Relaxed structures from a DFT study of the gas-phase ligand exchange ZrCl4 + Zn(C2H5)2 → Zr(C2H5)Cl3 + Zn(C2H5)Cl

They can include metastable forms and fragments. Learned potentials proposed many of the starting structures.

The products' complex (4 C, 4 Cl, 10 H, 1 Zn and 1 Zr atoms, singlet), relaxed in ωB97X-D3(BJ):
20
pbc="F F F"
Zr 0.445 -2.172 0.545
Cl 1.84 -3.541 -0.754
Cl 1.586 -0.108 -0.442
Cl -1.225 -0.336 1.318
Cl 1.037 -2.709 2.735
Zn 0.142 1.379 0.639
C -1.36 -3.202 -0.068
H -2.234 -3.04 0.577
H -1.202 -4.278 -0.228
C -1.398 -2.396 -1.365
H -0.566 -1.636 -1.457
H -2.306 -1.785 -1.467
H -1.266 -3.017 -2.262
C 0.25 3.327 0.756
H 0.319 3.599 1.824
H -0.708 3.747 0.403
C 1.425 3.923 -0.03
H 2.394 3.534 0.323
H 1.464 5.023 0.06
H 1.361 3.689 -1.106

The reactants' complex (4 C, 4 Cl, 10 H, 1 Zn and 1 Zr atoms, singlet), relaxed in ωB97X-D3(BJ):
20
pbc="F F F"
Zr -2.221 0.194 0.303
Cl -3.45 0.936 2.16
Cl -4.048 -0.538 -0.95
Cl -1.081 -1.882 0.256
Cl -1.402 1.544 -1.493
Zn 0.63 0.232 -0.254
C -0.165 1.111 1.42
H -1 1.845 1.46
H 0.683 1.821 1.361
C -0.076 0.315 2.728
H -0.9 -0.407 2.847
H 0.852 -0.277 2.757
H -0.097 0.968 3.614
C 1.989 -0.385 -1.506
H 2.677 -1.069 -0.981
H 2.601 0.477 -1.824
C 1.376 -1.082 -2.73
H 0.782 -1.965 -2.442
H 2.149 -1.428 -3.438
H 0.703 -0.41 -3.288
